Relaxed structures from a DFT study of SiCl4 adsorbed on bare β-Si3N4(0001)

They can include metastable forms and reference structures, such as a clean host or a free molecule. Learned potentials proposed many of the starting structures, and made any amorphous part.

A slab (Cl4H18N60Si46), relaxed in r2SCAN+rVV10 with the first 60 atoms held:
128
Lattice="13.1581 0 0 -6.5791 11.3953 0 0 0 28" pbc="T T F"
H 10.907 0.976 5
H 6.859 1.361 5
H 1.971 1.461 5
H 4.328 4.775 5
H 0.28 5.159 5
H 8.55 5.26 5
H -2.251 8.573 5
H 6.859 8.957 5
H 1.971 9.058 5
H 4.546 1.866 5.36
H -0.657 2.727 5.36
H 9.268 3.005 5.359
H -2.033 5.664 5.36
H 5.922 6.525 5.36
H 2.689 6.803 5.359
H 4.546 9.463 5.36
H -0.657 10.323 5.36
H -3.89 10.602 5.359
N 8.772 0 6.197
Si 10.487 0.212 6.197
Si 7.731 1.379 6.197
Si 1.52 2.207 6.197
N -0.203 2.392 6.197
N 4.609 2.426 6.197
N 8.752 2.779 6.197
N 2.193 3.798 6.197
Si 3.908 4.011 6.197
Si 1.152 5.177 6.197
Si 8.099 6.006 6.197
N -1.97 6.225 6.197
N 6.376 6.191 6.197
N 2.173 6.577 6.197
N -4.386 7.597 6.197
Si -2.672 7.809 6.197
Si 7.731 8.975 6.197
Si 1.52 9.804 6.197
N -0.203 9.989 6.197
N 4.609 10.023 6.197
N -4.406 10.375 6.197
N 4.386 0 7.649
N 10.985 1.02 7.649
N 1.97 1.372 7.649
N 6.782 1.406 7.649
Si 5.059 1.591 7.649
Si -1.152 2.42 7.649
Si 9.251 3.586 7.649
N -2.193 3.799 7.649
N 4.406 4.818 7.649
N 0.203 5.205 7.649
N 8.549 5.171 7.649
Si -1.52 5.389 7.649
Si 5.427 6.218 7.649
Si 2.672 7.384 7.649
N 4.386 7.597 7.649
N -2.173 8.617 7.649
N 1.97 8.969 7.649
N 6.782 9.003 7.649
Si 5.059 9.188 7.649
Si -1.152 10.017 7.649
Si -3.908 11.183 7.649
N 8.79 0.009 9.13
Si 10.524 0.189 9.11
Si 7.75 1.398 9.068
Si 1.495 2.188 9.119
N -0.233 2.371 9.139
N 4.646 2.414 9.109
N 8.751 2.812 9.108
N 2.196 3.779 9.118
Si 3.92 3.98 9.067
Si 1.173 5.185 9.065
Si 8.066 6.005 9.071
N 6.348 6.15 9.109
N -1.929 6.216 9.105
N 2.151 6.608 9.104
N 8.772 7.593 9.121
Si -2.659 7.787 9.067
Si 7.742 8.999 9.072
Si 1.495 9.812 9.07
N -0.229 9.968 9.107
N 4.656 10.015 9.111
N -4.43 10.418 9.103
N 6.81 1.312 10.529
N 4.314 4.835 10.527
N 0.237 5.095 10.534
N 8.592 5.219 10.541
N -2.259 8.639 10.522
N 6.791 8.886 10.524
N 2.016 9.027 10.528
N 4.373 0.013 10.585
N 10.967 1.018 10.615
N 1.91 1.393 10.619
Si 5.083 1.584 10.629
Si -1.189 2.437 10.607
Si 9.235 3.598 10.628
N -2.196 3.817 10.629
Si -1.484 5.411 10.622
Si 5.395 6.201 10.621
Si 2.66 7.406 10.623
N 4.372 7.578 10.563
Si 5.057 9.155 10.626
Si -1.179 10.015 10.628
Si -3.917 11.182 10.631
Si 7.954 1.414 11.774
Si 3.877 3.792 11.783
Si 1.406 5.26 11.754
Si 7.89 6.112 11.795
Si -2.723 7.597 11.774
Si 7.919 8.979 11.778
Si 1.329 9.94 11.778
Si 3.937 11.386 11.942
N 4.673 2.427 12.018
N 8.752 2.781 12.008
N 6.31 6.155 12.035
N -1.883 6.259 12.004
N 2.161 6.641 12.03
N -0.252 9.971 12.027
N 4.657 9.954 12.023
N -4.319 10.26 11.97
Si 1.511 2.195 12.091
N -0.234 2.482 12.138
N 2.205 3.818 12.224
N 2.193 11.361 12.237
N 8.761 7.533 12.262
Si -1.02 2.732 13.637
Cl 2.157 1.169 13.704
Cl 11.106 0.883 13.992
Cl 10.72 4.102 13.953
Cl 0.164 2.988 15.253

A slab (Cl4H18N60Si46), relaxed in r2SCAN+rVV10 with the first 60 atoms held:
128
Lattice="13.1581 0 0 -6.5791 11.3953 0 0 0 28" pbc="T T F"
H 10.907 0.976 5
H 6.859 1.361 5
H 1.971 1.461 5
H 4.328 4.775 5
H 0.28 5.159 5
H 8.55 5.26 5
H -2.251 8.573 5
H 6.859 8.957 5
H 1.971 9.058 5
H 4.546 1.866 5.36
H -0.657 2.727 5.36
H 9.268 3.005 5.359
H -2.033 5.664 5.36
H 5.922 6.525 5.36
H 2.689 6.803 5.359
H 4.546 9.463 5.36
H -0.657 10.323 5.36
H -3.89 10.602 5.359
N 8.772 0 6.197
Si 10.487 0.212 6.197
Si 7.731 1.379 6.197
Si 1.52 2.207 6.197
N -0.203 2.392 6.197
N 4.609 2.426 6.197
N 8.752 2.779 6.197
N 2.193 3.798 6.197
Si 3.908 4.011 6.197
Si 1.152 5.177 6.197
Si 8.099 6.006 6.197
N -1.97 6.225 6.197
N 6.376 6.191 6.197
N 2.173 6.577 6.197
N -4.386 7.597 6.197
Si -2.672 7.809 6.197
Si 7.731 8.975 6.197
Si 1.52 9.804 6.197
N -0.203 9.989 6.197
N 4.609 10.023 6.197
N -4.406 10.375 6.197
N 4.386 0 7.649
N 10.985 1.02 7.649
N 1.97 1.372 7.649
N 6.782 1.406 7.649
Si 5.059 1.591 7.649
Si -1.152 2.42 7.649
Si 9.251 3.586 7.649
N -2.193 3.799 7.649
N 4.406 4.818 7.649
N 0.203 5.205 7.649
N 8.549 5.171 7.649
Si -1.52 5.389 7.649
Si 5.427 6.218 7.649
Si 2.672 7.384 7.649
N 4.386 7.597 7.649
N -2.173 8.617 7.649
N 1.97 8.969 7.649
N 6.782 9.003 7.649
Si 5.059 9.188 7.649
Si -1.152 10.017 7.649
Si -3.908 11.183 7.649
N 8.773 0 9.121
Si 10.501 0.182 9.07
Si 7.745 1.4 9.069
Si 1.49 2.208 9.072
N -0.237 2.358 9.116
N 4.649 2.422 9.109
N 8.745 2.811 9.106
N 2.18 3.799 9.124
Si 3.914 3.992 9.073
Si 1.159 5.211 9.098
Si 8.072 5.998 9.099
N -1.942 6.215 9.128
N 6.353 6.154 9.113
N 2.156 6.616 9.111
N -4.382 7.598 9.115
Si -2.665 7.793 9.08
Si 7.747 8.997 9.063
Si 1.5 9.801 9.072
N -0.222 9.962 9.104
N 4.635 10.01 9.106
N -4.409 10.409 9.109
N 10.908 1.014 10.546
N 6.809 1.315 10.535
N 2.025 1.429 10.537
N 4.316 4.839 10.534
N -2.2 8.626 10.543
N 2.039 9.023 10.532
N 6.788 8.952 10.51
N 4.392 0.005 10.588
Si 5.078 1.591 10.632
Si -1.16 2.377 10.644
Si 9.236 3.59 10.625
N 10.966 3.778 10.64
N 0.21 5.156 10.575
N 8.623 5.222 10.56
Si -1.51 5.339 10.583
Si 2.682 7.38 10.641
N 4.394 7.583 10.592
Si 5.063 9.163 10.622
Si -1.144 10.033 10.617
Si -3.9 11.203 10.627
Si 5.431 6.197 10.652
Si 7.952 1.412 11.779
Si 1.355 2.365 11.782
Si 3.867 3.786 11.778
Si 7.907 9.063 11.757
Si 1.358 9.919 11.79
Si 3.882 11.352 11.794
Si 1.277 5.29 11.928
Si 7.953 6.047 11.919
Si -2.757 7.808 11.894
N -0.227 2.334 12.037
N 4.648 2.409 12.032
N 8.789 2.751 12.01
N 6.347 6.096 12.04
N -1.998 6.265 12.016
N 2.136 6.647 12.033
N -0.223 9.998 12.024
N 4.656 9.975 12.042
N -4.365 10.377 12.02
N 8.714 7.617 12.142
N 2.2 3.803 12.234
N 2.206 11.361 12.265
Cl 9.008 5.171 13.742
Si -2.014 5.973 13.714
Cl -0.013 5.053 13.773
Cl -2.067 8.24 13.923
Cl -2.039 5.708 15.783

A slab (Cl4H18N60Si46), relaxed in r2SCAN+rVV10 with the first 60 atoms held:
128
Lattice="13.1581 0 0 -6.5791 11.3953 0 0 0 28" pbc="T T F"
H 10.907 0.976 5
H 6.859 1.361 5
H 1.971 1.461 5
H 4.328 4.775 5
H 0.28 5.159 5
H 8.55 5.26 5
H -2.251 8.573 5
H 6.859 8.957 5
H 1.971 9.058 5
H 4.546 1.866 5.36
H -0.657 2.727 5.36
H 9.268 3.005 5.359
H -2.033 5.664 5.36
H 5.922 6.525 5.36
H 2.689 6.803 5.359
H 4.546 9.463 5.36
H -0.657 10.323 5.36
H -3.89 10.602 5.359
N 8.772 0 6.197
Si 10.487 0.212 6.197
Si 7.731 1.379 6.197
Si 1.52 2.207 6.197
N -0.203 2.392 6.197
N 4.609 2.426 6.197
N 8.752 2.779 6.197
N 2.193 3.798 6.197
Si 3.908 4.011 6.197
Si 1.152 5.177 6.197
Si 8.099 6.006 6.197
N -1.97 6.225 6.197
N 6.376 6.191 6.197
N 2.173 6.577 6.197
N -4.386 7.597 6.197
Si -2.672 7.809 6.197
Si 7.731 8.975 6.197
Si 1.52 9.804 6.197
N -0.203 9.989 6.197
N 4.609 10.023 6.197
N -4.406 10.375 6.197
N 4.386 0 7.649
N 10.985 1.02 7.649
N 1.97 1.372 7.649
N 6.782 1.406 7.649
Si 5.059 1.591 7.649
Si -1.152 2.42 7.649
Si 9.251 3.586 7.649
N -2.193 3.799 7.649
N 4.406 4.818 7.649
N 0.203 5.205 7.649
N 8.549 5.171 7.649
Si -1.52 5.389 7.649
Si 5.427 6.218 7.649
Si 2.672 7.384 7.649
N 4.386 7.597 7.649
N -2.173 8.617 7.649
N 1.97 8.969 7.649
N 6.782 9.003 7.649
Si 5.059 9.188 7.649
Si -1.152 10.017 7.649
Si -3.908 11.183 7.649
Si 10.499 0.181 9.067
Si 7.752 1.386 9.065
Si 1.487 2.206 9.071
N -0.231 2.352 9.109
N 4.65 2.418 9.105
N 8.73 2.809 9.103
N 2.193 3.794 9.121
Si 3.92 3.988 9.068
Si 1.163 5.2 9.072
Si 8.074 6.014 9.07
N -1.923 6.216 9.111
N 6.35 6.169 9.107
N 2.15 6.619 9.103
N -4.368 7.606 9.13
Si -2.634 7.786 9.11
Si 7.75 8.995 9.068
Si 1.495 9.785 9.119
N -0.233 9.969 9.139
N 4.646 10.01 9.11
N -4.408 10.409 9.108
N 2.196 11.376 9.118
N 10.894 1.036 10.527
N 6.816 1.296 10.534
N 2.013 1.421 10.541
N 4.32 4.841 10.523
N 0.212 5.088 10.524
N 8.596 5.229 10.528
N 6.81 8.908 10.529
N 4.382 0.019 10.628
Si 5.096 1.612 10.621
Si -1.184 2.402 10.621
Si 9.24 3.608 10.623
N 10.951 3.779 10.563
Si -1.522 5.357 10.626
Si 5.401 6.216 10.628
Si 2.662 7.383 10.63
N 4.374 7.609 10.585
N -2.191 8.616 10.614
N 1.909 8.989 10.619
Si 5.083 9.18 10.63
Si -1.189 10.036 10.605
Si -3.923 11.195 10.628
Si 7.985 1.461 11.754
Si 1.311 2.314 11.795
Si 3.856 3.798 11.774
Si 1.34 5.181 11.778
Si 7.91 6.142 11.778
Si 7.954 9.011 11.773
Si 3.878 11.389 11.783
Si -2.64 7.589 11.943
N -0.269 2.357 12.035
N 4.697 2.46 12.004
N 8.74 2.842 12.03
N -1.922 6.156 12.023
N 6.329 6.174 12.027
N 2.261 6.461 11.97
N 4.672 10.022 12.018
N -4.408 10.378 12.008
Si 1.51 9.792 12.091
N -0.233 10.085 12.135
N 8.785 0.019 12.224
N 8.773 7.564 12.237
N 2.182 3.734 12.263
Si -1.019 10.337 13.633
Cl 2.147 8.762 13.705
Cl 4.132 0.301 13.948
Cl -2.039 8.482 13.992
Cl 0.169 10.614 15.243
